Relaxed crystal structures

Rb2S3 (Cmc21), relaxed in PBE:
{"group": "Cmc2_1", "cell": {"a": 7.561, "b": 10.703, "c": 7.949}, "sites": [["Rb", "4a", 0, 0.0811, 0], ["Rb", "4a", 0, 0.3935, 0.2309], ["S", "4a", 0, 0.3012, 0.6978], ["S", "8b", 0.225, 0.3427, 0.8435]]}

RbLiS (P4/nmm), relaxed in PBE:
{"group": "P4/nmm", "origin": 2, "cell": {"a": 4.43, "c": 7.359}, "sites": [["Li", "2a", 0.75, 0.25, 0], ["S", "2c", 0.25, 0.25, 0.1743], ["Rb", "2c", 0.25, 0.25, 0.6627]]}

Rb2Li3AlS4 (C222), relaxed in PBE:
{"group": "C222", "cell": {"a": 13.59, "b": 5.787, "c": 5.781}, "sites": [["Al", "2a", 0, 0, 0], ["Li", "2b", 0, 0.5, 0], ["Li", "2c", 0.5, 0, 0.5], ["Li", "2d", 0, 0, 0.5], ["Rb", "4k", 0.25, 0.25, 0.7507], ["S", "8l", 0.094, 0.2321, 0.2322]]}

Rb2BeSiS4 (C2), relaxed in PBE:
{"group": "C2", "cell": {"a": 7.314, "b": 11.857, "c": 5.469, "beta": 112.12}, "sites": [["Si", "2a", 0, 0, 0], ["Be", "2b", 0, 0.0044, 0.5], ["Rb", "2a", 0, 0.3577, 0], ["Rb", "2b", 0, 0.6457, 0.5], ["S", "4c", 0.1729, 0.0996, 0.8423], ["S", "4c", 0.1727, 0.9048, 0.3403]]}

RbAlS2 (C2/c), relaxed in PBE:
{"group": "C2/c", "cell": {"a": 7.679, "b": 11.807, "c": 5.798, "beta": 114.52}, "sites": [["Rb", "4e", 0, 0.1433, 0.25], ["Al", "4e", 0, 0.5043, 0.25], ["S", "8f", 0.1814, 0.3982, 0.1066]]}

Rb2Li2SiS4 (C222), relaxed in PBE:
{"group": "C222", "cell": {"a": 13.056, "b": 5.985, "c": 5.935}, "sites": [["Si", "2a", 0, 0, 0], ["Li", "2b", 0, 0.5, 0], ["Li", "2d", 0, 0, 0.5], ["Rb", "4k", 0.25, 0.25, 0.7462], ["S", "8l", 0.0931, 0.2103, 0.2107]]}

RbLiZnS2 (I-4m2), relaxed in PBE:
{"group": "I-4m2", "cell": {"a": 4.024, "c": 13.756}, "sites": [["Rb", "2a", 0, 0, 0], ["Li", "2c", 0, 0.5, 0.25], ["Zn", "2d", 0, 0.5, 0.75], ["S", "4e", 0, 0, 0.3468]]}

RbLiMgS2 (I-4m2), relaxed in PBE:
{"group": "I-4m2", "cell": {"a": 4.163, "c": 13.818}, "sites": [["Rb", "2a", 0, 0, 0], ["Li", "2c", 0, 0.5, 0.25], ["Mg", "2d", 0, 0.5, 0.75], ["S", "4e", 0, 0, 0.3459]]}

Rb2MgBe2S4 (C222), relaxed in PBE:
{"group": "C222", "cell": {"a": 13.457, "b": 5.762, "c": 5.318}, "sites": [["Be", "2a", 0, 0, 0], ["Be", "2d", 0, 0, 0.5], ["Mg", "2b", 0, 0.5, 0], ["Rb", "4k", 0.25, 0.25, 0.7427], ["S", "8l", 0.0895, 0.2064, 0.2476]]}
